Relaxed structures from a DFT study of P on Ge's site at the 30° Shockley partial in Ge (Fd-3m)

They can include metastable forms and reference structures, such as a clean host or a free molecule. Learned potentials proposed many of the starting structures, and made any amorphous part.

The defect in the dipole's cell (Ge575P, net moment 0.4 μB), relaxed in r2SCAN:
576
Lattice="21.4749 -19.7064 0.976 20.3655 19.7064 -0.8394 0 0 16.0607" pbc="T T T"
Ge 12.515 9.421 -0.337
Ge 28.776 10.237 -0.275
Ge 17.224 6.144 -0.162
Ge 26.488 6.968 -0.201
Ge 26.471 9.416 -0.201
Ge 14.853 10.237 -0.213
Ge 14.881 12.708 -0.188
Ge 17.281 3.686 -0.093
Ge 24.258 3.687 -0.077
Ge 24.186 6.139 -0.138
Ge 19.546 6.959 -0.135
Ge 19.526 9.417 -0.149
Ge 21.845 10.235 -0.146
Ge 21.853 12.693 -0.115
Ge 17.221 13.517 -0.123
Ge 24.168 13.513 -0.144
Ge 24.206 15.97 -0.074
Ge 21.952 2.86 -0.049
Ge 17.283 15.978 -0.04
Ge 19.622 16.808 -0.018
Ge 19.747 -0.416 0.086
Ge 15.2 0.404 0.074
Ge 22.046 0.405 0.063
Ge 12.935 -0.431 0.158
Ge 12.971 -2.901 0.289
Ge 26.888 -2.868 0.261
Ge 29.329 -6.949 0.424
Ge 10.748 -6.303 0.46
Ge 31.664 -6.093 0.529
Ge 10.742 -3.896 0.46
Ge 31.668 -3.596 0.46
Ge 8.416 -7.034 0.588
Ge 6.142 -2.898 0.703
Ge 34.034 -2.829 0.89
Ge 6.202 -0.413 0.878
Ge 3.945 0.426 0.977
Ge 41.295 -0.426 1.112
Ge 39.01 0.418 1.173
Ge 4.23 2.884 1.199
Ge 34.268 -0.372 1.35
Ge 6.599 3.685 1.277
Ge 6.647 6.152 1.368
Ge 34.561 3.784 1.515
Ge 34.593 6.219 1.531
Ge 8.996 6.939 1.58
Ge 11.347 10.268 1.643
Ge 32.243 2.997 1.738
Ge 13.712 6.135 1.748
Ge 29.956 6.985 1.665
Ge 29.954 9.435 1.708
Ge 9.599 -0.654 1.795
Ge 11.435 2.808 1.754
Ge 13.755 3.669 1.835
Ge 27.728 3.72 1.841
Ge 27.656 6.167 1.798
Ge 16.04 6.959 1.829
Ge 16.029 9.423 1.808
Ge 25.311 10.229 1.816
Ge 25.314 12.678 1.843
Ge 18.46 2.862 1.939
Ge 25.433 2.862 1.937
Ge 20.773 3.681 1.943
Ge 20.712 6.137 1.883
Ge 23.024 6.957 1.87
Ge 23.001 9.411 1.858
Ge 18.358 10.238 1.856
Ge 18.375 12.699 1.887
Ge 20.701 13.518 1.903
Ge 30.085 -0.406 1.999
Ge 25.556 0.408 2.012
Ge 20.754 15.976 1.981
Ge 23.076 16.806 1.959
Ge 16.287 -0.42 2.135
Ge 23.254 -0.417 2.059
Ge 11.749 0.382 2.138
Ge 18.587 0.408 2.092
Ge 18.765 -16.816 2.19
Ge 21.087 -15.985 2.17
Ge 21.14 -13.526 2.247
Ge 21.069 -3.689 2.208
Ge 16.422 -2.876 2.226
Ge 23.382 -2.871 2.212
Ge 16.536 -12.681 2.306
Ge 23.466 -12.708 2.264
Ge 16.528 -10.233 2.332
Ge 23.482 -10.246 2.295
Ge 18.84 -9.416 2.293
Ge 25.811 -9.433 2.343
Ge 18.815 -6.962 2.28
Ge 25.799 -6.969 2.322
Ge 14.174 -6.165 2.348
Ge 21.129 -6.145 2.269
Ge 14.129 -3.711 2.294
Ge 28.083 -3.681 2.313
Ge 28.128 -6.148 2.404
Ge 9.582 -3.011 2.434
Ge 30.403 -2.829 2.397
Ge 32.227 0.632 2.367
Ge 30.493 -10.281 2.509
Ge 11.898 -9.459 2.453
Ge 11.883 -7.019 2.48
Ge 32.844 -6.951 2.572
Ge 7.256 -6.221 2.61
Ge 7.279 -3.782 2.655
Ge 35.191 -6.16 2.784
Ge 7.575 0.373 2.802
Ge 35.239 -3.69 2.877
Ge 37.609 -2.896 2.953
Ge 2.83 -0.428 2.978
Ge 0.546 0.416 3.039
Ge 37.897 -0.439 3.174
Ge 35.642 0.404 3.274
Ge 7.799 2.823 3.265
Ge 35.711 2.886 3.448
Ge 10.175 6.078 3.623
Ge 33.442 6.993 3.567
Ge 10.17 3.582 3.688
P 31.101 3.871 3.687
Ge 31.1 6.242 3.689
Ge 12.51 6.937 3.728
Ge 12.515 9.422 3.68
Ge 28.787 10.236 3.732
Ge 26.498 6.973 3.819
Ge 26.475 9.423 3.813
Ge 14.851 10.242 3.803
Ge 14.873 12.715 3.831
Ge 14.95 2.854 3.887
Ge 28.892 2.905 3.853
Ge 17.273 3.679 3.925
Ge 24.254 3.686 3.93
Ge 17.217 6.139 3.854
Ge 24.195 6.141 3.875
Ge 19.539 6.957 3.881
Ge 19.524 9.416 3.865
Ge 21.844 10.236 3.869
Ge 21.86 12.695 3.898
Ge 17.214 13.519 3.899
Ge 24.178 13.514 3.869
Ge 24.226 15.973 3.935
Ge 28.932 0.416 3.992
Ge 21.951 2.86 3.959
Ge 17.27 15.98 3.986
Ge 19.607 16.808 4.005
Ge 19.794 -0.416 4.088
Ge 26.648 -0.396 4.075
Ge 15.074 0.401 4.123
Ge 22.093 0.406 4.064
Ge 22.216 -16.819 4.17
Ge 17.644 -15.974 4.225
Ge 24.556 -15.989 4.192
Ge 17.592 -3.698 4.232
Ge 24.566 -3.686 4.243
Ge 19.896 -2.871 4.204
Ge 12.767 -0.456 4.236
Ge 17.677 -13.518 4.294
Ge 24.619 -13.528 4.275
Ge 19.992 -12.697 4.266
Ge 26.959 -12.717 4.341
Ge 19.997 -10.239 4.296
Ge 22.317 -9.422 4.3
Ge 15.341 -6.979 4.343
Ge 22.297 -6.963 4.285
Ge 17.649 -6.154 4.288
Ge 24.62 -6.148 4.313
Ge 12.972 -2.903 4.311
Ge 26.885 -2.852 4.282
Ge 13.055 -10.273 4.431
Ge 26.986 -10.247 4.365
Ge 15.362 -9.433 4.351
Ge 29.335 -6.95 4.438
Ge 29.325 -9.434 4.489
Ge 10.701 -6.172 4.484
Ge 31.674 -6.097 4.541
Ge 10.684 -3.709 4.492
Ge 31.689 -3.603 4.47
Ge 8.409 -7.022 4.6
Ge 6.185 -2.928 4.708
Ge 6.399 -0.462 4.824
Ge 34.073 -2.848 4.886
Ge 4.097 0.406 4.941
Ge 32.3 0.631 4.915
Ge 41.228 -0.427 5.172
Ge 38.942 0.415 5.246
Ge 4.252 2.875 5.203
Ge 34.454 -0.408 5.259
Ge 6.613 3.677 5.273
Ge 6.657 6.147 5.372
Ge 34.58 3.794 5.456
Ge 32.274 2.997 5.565
Ge 34.603 6.226 5.557
Ge 9.002 6.937 5.59
Ge 29.951 6.99 5.741
Ge 29.952 9.437 5.721
Ge 11.346 10.269 5.658
Ge 11.403 2.791 5.785
Ge 13.7 6.123 5.768
Ge 27.651 6.166 5.826
Ge 16.032 6.951 5.845
Ge 16.027 9.417 5.821
Ge 25.31 10.226 5.833
Ge 30.265 -0.374 5.932
Ge 25.425 2.864 5.936
Ge 13.736 3.652 5.856
Ge 27.722 3.719 5.875
Ge 20.714 6.138 5.894
Ge 23.026 6.956 5.882
Ge 23 9.41 5.871
Ge 18.358 10.232 5.87
Ge 18.38 12.693 5.899
Ge 25.308 12.674 5.864
Ge 20.706 13.516 5.914
Ge 18.465 2.863 5.95
Ge 20.776 3.682 5.955
Ge 20.763 15.975 5.989
Ge 23.087 16.808 5.965
Ge 16.325 -0.422 6.099
Ge 23.225 -0.418 6.107
Ge 18.615 0.409 6.073
Ge 25.517 0.411 6.082
Ge 18.752 -16.818 6.218
Ge 21.077 -15.984 6.194
Ge 21.066 -3.69 6.225
Ge 16.427 -2.877 6.232
Ge 23.377 -2.872 6.23
Ge 21.135 -13.525 6.267
Ge 16.543 -12.676 6.318
Ge 23.461 -12.702 6.283
Ge 16.529 -10.229 6.348
Ge 23.482 -10.241 6.311
Ge 18.841 -9.415 6.309
Ge 18.813 -6.962 6.299
Ge 25.808 -6.96 6.336
Ge 21.126 -6.146 6.286
Ge 14.136 -3.715 6.314
Ge 28.104 -3.661 6.326
Ge 11.575 0.357 6.262
Ge 11.899 -9.463 6.444
Ge 25.813 -9.426 6.36
Ge 11.887 -7.026 6.442
Ge 14.18 -6.169 6.355
Ge 28.14 -6.134 6.414
Ge 30.439 -2.81 6.401
Ge 30.494 -10.283 6.524
Ge 32.838 -6.951 6.593
Ge 7.248 -6.226 6.632
Ge 9.549 -2.999 6.583
Ge 7.255 -3.789 6.704
Ge 35.182 -6.157 6.809
Ge 35.226 -3.685 6.91
Ge 2.898 -0.425 6.935
Ge 7.389 0.411 6.927
Ge 37.587 -2.887 6.98
Ge 0.612 0.416 7.009
Ge 37.744 -0.418 7.239
Ge 9.528 -0.647 7.258
Ge 7.762 2.845 7.3
Ge 35.441 0.449 7.365
Ge 35.63 2.915 7.468
Ge 10.166 6.082 7.643
Ge 33.437 7.021 7.586
Ge 10.151 3.589 7.711
Ge 31.138 3.72 7.683
Ge 31.145 6.176 7.707
Ge 12.504 6.938 7.745
Ge 12.515 9.421 7.694
Ge 28.777 10.238 7.741
Ge 26.488 6.967 7.843
Ge 26.472 9.415 7.829
Ge 14.853 10.237 7.816
Ge 14.881 12.707 7.84
Ge 14.966 2.853 7.898
Ge 28.863 2.89 7.879
Ge 17.281 3.687 7.937
Ge 24.256 3.688 7.942
Ge 17.224 6.145 7.868
Ge 24.186 6.14 7.891
Ge 19.546 6.959 7.896
Ge 19.525 9.417 7.882
Ge 21.845 10.235 7.885
Ge 21.853 12.693 7.915
Ge 17.221 13.517 7.907
Ge 24.168 13.513 7.886
Ge 29.071 0.445 7.951
Ge 21.951 2.86 7.972
Ge 17.283 15.978 7.991
Ge 24.205 15.97 7.956
Ge 19.622 16.808 8.012
Ge 19.747 -0.416 8.116
Ge 26.764 -0.415 8.059
Ge 15.2 0.404 8.104
Ge 22.046 0.405 8.092
Ge 22.232 -16.818 8.178
Ge 17.597 -15.981 8.237
Ge 24.57 -15.991 8.197
Ge 17.587 -3.691 8.249
Ge 19.89 -2.87 8.221
Ge 12.935 -0.431 8.187
Ge 17.663 -13.523 8.315
Ge 24.626 -13.529 8.282
Ge 19.982 -12.703 8.284
Ge 19.994 -10.244 8.312
Ge 22.315 -9.425 8.316
Ge 22.299 -6.966 8.3
Ge 17.642 -6.147 8.306
Ge 24.622 -6.15 8.327
Ge 24.566 -3.689 8.255
Ge 12.971 -2.901 8.318
Ge 26.889 -2.867 8.295
Ge 26.966 -12.725 8.35
Ge 26.987 -10.252 8.378
Ge 13.054 -10.239 8.449
Ge 15.365 -9.424 8.368
Ge 15.336 -6.974 8.361
Ge 29.324 -9.435 8.502
Ge 29.329 -6.95 8.454
Ge 10.748 -6.303 8.489
Ge 10.742 -3.896 8.489
Ge 31.673 -3.597 8.497
Ge 8.415 -7.034 8.607
Ge 31.664 -6.093 8.561
Ge 6.142 -2.898 8.733
Ge 34.042 -2.839 8.92
Ge 6.201 -0.413 8.909
Ge 3.945 0.426 9.007
Ge 41.293 -0.426 9.141
Ge 39.008 0.417 9.203
Ge 4.228 2.884 9.23
Ge 6.597 3.685 9.308
Ge 34.264 -0.391 9.384
Ge 6.647 6.152 9.398
Ge 34.56 3.775 9.528
Ge 34.588 6.212 9.573
Ge 8.996 6.938 9.61
Ge 32.261 2.995 9.736
Ge 29.954 7.016 9.709
Ge 29.946 9.453 9.725
Ge 11.346 10.267 9.673
Ge 9.599 -0.654 9.825
Ge 11.436 2.808 9.784
Ge 13.712 6.135 9.778
Ge 27.665 6.158 9.833
Ge 16.029 9.424 9.839
Ge 25.313 10.229 9.847
Ge 13.756 3.669 9.866
Ge 27.705 3.706 9.892
Ge 20.712 6.137 9.912
Ge 16.04 6.96 9.86
Ge 23.024 6.956 9.901
Ge 23.003 9.41 9.887
Ge 18.358 10.237 9.887
Ge 18.375 12.699 9.918
Ge 25.314 12.678 9.873
Ge 20.701 13.518 9.934
Ge 30.091 -0.398 10.045
Ge 25.551 0.409 10.046
Ge 18.463 2.863 9.967
Ge 25.416 2.864 9.955
Ge 20.776 3.681 9.97
Ge 20.754 15.977 10.012
Ge 23.075 16.806 9.989
Ge 23.251 -0.419 10.088
Ge 18.588 0.409 10.122
Ge 18.75 -16.817 10.216
Ge 21.076 -15.986 10.197
Ge 21.068 -3.69 10.237
Ge 23.38 -2.873 10.242
Ge 16.288 -0.419 10.165
Ge 11.749 0.382 10.169
Ge 21.138 -13.528 10.279
Ge 16.528 -12.682 10.338
Ge 23.464 -12.71 10.294
Ge 23.48 -10.248 10.325
Ge 18.839 -9.417 10.323
Ge 18.815 -6.963 10.31
Ge 21.128 -6.146 10.298
Ge 14.13 -3.709 10.323
Ge 28.084 -3.683 10.346
Ge 16.423 -2.874 10.255
Ge 16.528 -10.234 10.364
Ge 25.809 -9.435 10.373
Ge 25.798 -6.97 10.352
Ge 14.175 -6.162 10.378
Ge 28.127 -6.149 10.434
Ge 30.403 -2.824 10.428
Ge 32.24 0.64 10.385
Ge 30.492 -10.282 10.54
Ge 11.898 -9.455 10.488
Ge 11.884 -7.018 10.51
Ge 9.583 -3.011 10.463
Ge 32.844 -6.953 10.604
Ge 7.258 -6.225 10.637
Ge 7.28 -3.785 10.683
Ge 35.192 -6.166 10.815
Ge 7.575 0.372 10.832
Ge 35.243 -3.7 10.908
Ge 37.61 -2.897 10.984
Ge 2.829 -0.428 11.008
Ge 0.544 0.415 11.07
Ge 37.895 -0.439 11.205
Ge 35.639 0.399 11.305
Ge 7.799 2.822 11.296
Ge 35.696 2.883 11.479
Ge 33.43 7.018 11.598
Ge 10.17 3.581 11.719
Ge 31.094 3.882 11.72
Ge 10.175 6.078 11.653
Ge 31.096 6.289 11.721
Ge 12.515 9.421 11.71
Ge 12.51 6.937 11.758
Ge 26.501 6.972 11.848
Ge 26.477 9.422 11.843
Ge 14.851 10.241 11.835
Ge 28.787 10.239 11.763
Ge 14.954 2.854 11.918
Ge 28.868 2.886 11.89
Ge 17.218 6.14 11.885
Ge 24.198 6.139 11.904
Ge 19.541 6.956 11.912
Ge 19.526 9.416 11.896
Ge 21.846 10.235 11.899
Ge 14.874 12.714 11.864
Ge 21.861 12.694 11.928
Ge 17.214 13.518 11.93
Ge 24.179 13.514 11.899
Ge 28.9 0.417 12.021
Ge 21.95 2.861 11.99
Ge 17.277 3.68 11.956
Ge 24.251 3.685 11.96
Ge 17.269 15.98 12.017
Ge 24.227 15.973 11.965
Ge 19.606 16.808 12.036
Ge 19.795 -0.414 12.118
Ge 26.637 -0.419 12.105
Ge 22.093 0.407 12.094
Ge 22.207 -16.819 12.199
Ge 24.55 -15.99 12.222
Ge 19.897 -2.869 12.234
Ge 15.075 0.402 12.154
Ge 17.63 -15.978 12.255
Ge 17.672 -13.522 12.325
Ge 24.618 -13.529 12.305
Ge 19.987 -12.701 12.296
Ge 19.994 -10.243 12.327
Ge 22.314 -9.427 12.33
Ge 22.293 -6.969 12.316
Ge 24.614 -6.156 12.343
Ge 17.653 -6.147 12.319
Ge 17.595 -3.694 12.262
Ge 24.558 -3.698 12.273
Ge 12.973 -2.902 12.341
Ge 26.872 -2.867 12.312
Ge 12.767 -0.456 12.266
Ge 26.958 -12.718 12.371
Ge 26.984 -10.248 12.395
Ge 15.37 -9.418 12.381
Ge 15.348 -6.969 12.373
Ge 13.071 -10.259 12.462
Ge 29.324 -9.435 12.519
Ge 29.334 -6.952 12.468
Ge 10.701 -6.171 12.515
Ge 10.685 -3.709 12.522
Ge 31.688 -3.604 12.501
Ge 8.409 -7.021 12.63
Ge 31.672 -6.097 12.571
Ge 6.187 -2.933 12.739
Ge 34.076 -2.86 12.914
Ge 6.4 -0.465 12.854
Ge 4.098 0.404 12.971
Ge 32.311 0.634 12.953
Ge 41.226 -0.427 13.203
Ge 4.25 2.874 13.231
Ge 34.449 -0.426 13.284
Ge 38.94 0.414 13.277
Ge 6.612 3.676 13.302
Ge 6.656 6.147 13.402
Ge 34.585 3.783 13.507
Ge 32.296 2.985 13.634
Ge 34.596 6.218 13.576
Ge 9.002 6.937 13.62
Ge 11.345 10.269 13.689
Ge 11.404 2.791 13.815
Ge 13.701 6.123 13.798
Ge 29.948 7.021 13.76
Ge 29.945 9.456 13.765
Ge 30.263 -0.374 13.943
Ge 13.738 3.651 13.886
Ge 27.698 3.708 13.888
Ge 20.715 6.137 13.925
Ge 27.658 6.161 13.851
Ge 16.033 6.951 13.876
Ge 23.027 6.955 13.911
Ge 16.027 9.417 13.852
Ge 23.002 9.409 13.902
Ge 18.358 10.232 13.901
Ge 25.311 10.227 13.862
Ge 18.381 12.693 13.929
Ge 25.308 12.674 13.895
Ge 20.707 13.516 13.945
Ge 18.469 2.864 13.983
Ge 25.411 2.865 13.977
Ge 20.781 3.682 13.989
Ge 20.763 15.975 14.019
Ge 23.088 16.807 13.995
Ge 16.326 -0.42 14.13
Ge 23.223 -0.42 14.137
Ge 18.616 0.41 14.104
Ge 25.512 0.41 14.109
Ge 21.07 -15.985 14.226
Ge 18.742 -16.818 14.25
Ge 21.132 -13.526 14.297
Ge 16.535 -12.678 14.346
Ge 23.459 -12.704 14.313
Ge 23.48 -10.242 14.341
Ge 18.84 -9.415 14.34
Ge 18.812 -6.962 14.33
Ge 21.125 -6.147 14.317
Ge 14.137 -3.713 14.345
Ge 21.064 -3.691 14.255
Ge 16.428 -2.876 14.262
Ge 23.374 -2.874 14.26
Ge 11.576 0.357 14.292
Ge 16.529 -10.23 14.377
Ge 25.812 -9.428 14.391
Ge 25.805 -6.962 14.366
Ge 14.181 -6.165 14.386
Ge 28.138 -6.137 14.444
Ge 28.101 -3.666 14.353
Ge 30.433 -2.807 14.426
Ge 11.898 -9.459 14.472
Ge 11.889 -7.024 14.473
Ge 30.493 -10.283 14.554
Ge 32.838 -6.951 14.623
Ge 9.549 -3 14.614
Ge 7.251 -6.231 14.666
Ge 7.257 -3.793 14.737
Ge 35.181 -6.157 14.843
Ge 35.225 -3.684 14.944
Ge 37.586 -2.887 15.011
Ge 2.898 -0.426 14.965
Ge 0.613 0.416 15.039
Ge 7.389 0.41 14.956
Ge 9.528 -0.648 15.289
Ge 37.744 -0.418 15.271
Ge 7.762 2.844 15.329
Ge 35.441 0.45 15.383
Ge 35.638 2.915 15.507
Ge 33.437 7.021 15.606
Ge 10.151 3.589 15.741
Ge 31.137 3.719 15.723
Ge 10.166 6.082 15.673
Ge 31.143 6.175 15.715
Ge 12.504 6.938 15.775
Ge 14.966 2.853 15.929
Ge 28.862 2.888 15.886
Ge 29.069 0.442 15.965
Ge 26.763 -0.416 16.083
Ge 22.232 -16.819 16.207
Ge 24.57 -15.991 16.226
Ge 17.603 -15.98 16.283
Ge 17.663 -13.521 16.341
Ge 24.626 -13.53 16.312
Ge 19.982 -12.702 16.314
Ge 19.994 -10.243 16.343
Ge 22.315 -9.425 16.347
Ge 22.299 -6.965 16.33
Ge 17.642 -6.146 16.336
Ge 17.587 -3.691 16.28
Ge 24.565 -3.69 16.285
Ge 19.89 -2.87 16.252
Ge 26.966 -12.724 16.381
Ge 26.987 -10.252 16.408
Ge 15.365 -9.424 16.396
Ge 15.336 -6.974 16.391
Ge 24.622 -6.15 16.357
Ge 13.054 -10.24 16.475
Ge 29.324 -9.434 16.533
